Relaxed structures: I4/mmm In(101) on P4/nmm LaOF(001)

5 cells of In(101) on 3 of LaOF(001), with [1-3-1] along [110]; the film is strained by +3.7% and +0.0% in the plane and −2.9% along its normal. The learned potential PET-MAD placed the film on the substrate, for up to three pairs of terminations. DFT then relaxed up to 6 Å on each side of the interface, with the rest of the substrate held and the rest of the film rigid, and the same atoms of each slab alone.

The interface (F24In25La24O24), relaxed in r2SCAN+rVV10:
97
Lattice="4.0587 4.0587 0 -8.1174 4.0587 0 0 0 50.4" pbc="T T F"
F -8.092 4.056 7.599
F -4.033 4.056 7.599
F 0.025 4.056 7.599
La -0.001 2.022 8.955
La -4.06 6.081 8.955
La -0.001 6.081 8.955
O -2.03 2.029 10.11
O 2.029 2.029 10.11
O -2.03 6.087 10.11
O -0.001 0.001 10.351
O -4.059 4.059 10.351
O -0.001 4.059 10.351
La -6.094 4.058 11.489
La -2.035 4.058 11.489
La 2.024 4.058 11.489
F 0 0 13.15
F -2.029 2.029 13.15
F 2.029 2.029 13.15
F -4.059 4.059 13.15
F 0 4.059 13.15
F -2.029 6.088 13.15
La -4.059 2.029 14.794
La 0 2.029 14.794
La -4.059 6.088 14.794
O 0 0 16.049
O -2.029 2.029 16.049
O 2.029 2.029 16.049
O -4.059 4.059 16.049
O 0 4.059 16.049
O -2.029 6.088 16.049
La -6.088 4.059 17.303
La -2.029 4.059 17.303
La 2.029 4.059 17.303
F 0 0 18.947
F -2.029 2.029 18.947
F 2.029 2.029 18.947
F -4.059 4.059 18.947
F 0 4.059 18.947
F -2.029 6.088 18.947
La -4.059 2.029 20.591
La 0 2.029 20.591
La -4.059 6.088 20.591
O 0 0 21.846
O -2.029 2.029 21.846
O 2.029 2.029 21.846
O -4.059 4.059 21.846
O 0 4.059 21.846
O -2.029 6.088 21.846
La -6.088 4.059 23.1
La -2.029 4.059 23.1
La 2.029 4.059 23.1
F 0 0 24.744
F -2.029 2.029 24.744
F 2.029 2.029 24.744
F -4.059 4.059 24.744
F 0 4.059 24.744
F -2.029 6.088 24.744
La -4.05 2.037 26.331
La 0.012 1.99 26.424
La -4.096 6.096 26.426
O -0.006 4.07 27.544
O -2.016 6.079 27.545
O -2.006 2.01 27.611
O -4.075 4.076 27.619
O 2.003 2.016 27.775
O -4.068 8.087 27.775
La -6.05 3.902 28.894
La -2.027 4.053 28.856
La 1.877 4.098 28.891
F -3.838 2.213 29.769
F -0.104 3.008 30.064
F -3.047 5.976 30.073
In -3.659 2.344 32.237
In 2.929 4.062 32.442
In -2.791 5.577 32.447
In -0.358 3.185 32.45
In -6.003 4.877 32.456
In 0.393 1.421 35.104
In -5.263 3.074 35.071
In 1.201 4.697 35.072
In -4.455 6.312 35.087
In -2.006 3.892 35.167
In -1.538 2.209 37.771
In 1.708 3.02 37.771
In -7.221 3.832 37.771
In -3.974 4.644 37.771
In -0.727 5.456 37.771
In -3.41 2.736 40.325
In -0.163 3.548 40.325
In 3.084 4.36 40.325
In -5.845 5.171 40.325
In -2.598 5.983 40.325
In 0.405 1.664 42.977
In -5.277 3.288 42.977
In -2.03 4.1 42.977
In 1.217 4.911 42.977
In -4.465 6.535 42.977

The strained slab of I4/mmm In(101) alone (In25), relaxed in r2SCAN+rVV10:
25
Lattice="4.0587 4.0587 0 -8.1174 4.0587 0 0 0 24" pbc="T T F"
In -3.421 2.318 6.674
In -0.174 3.13 6.674
In 3.073 3.941 6.674
In -5.856 4.753 6.674
In -2.609 5.565 6.674
In 0.465 1.311 9.344
In -5.217 2.935 9.344
In -1.97 3.746 9.344
In 1.277 4.558 9.344
In -4.406 6.181 9.344
In -1.431 1.926 11.993
In 1.816 2.738 11.993
In -3.867 4.361 11.993
In -0.62 5.173 11.993
In -3.055 7.608 11.993
In -3.303 2.453 14.548
In -0.056 3.265 14.548
In 3.191 4.077 14.548
In -5.738 4.889 14.548
In -2.491 5.7 14.548
In 0.512 1.382 17.199
In -5.17 3.005 17.199
In -1.923 3.817 17.199
In 1.324 4.628 17.199
In -4.358 6.252 17.199
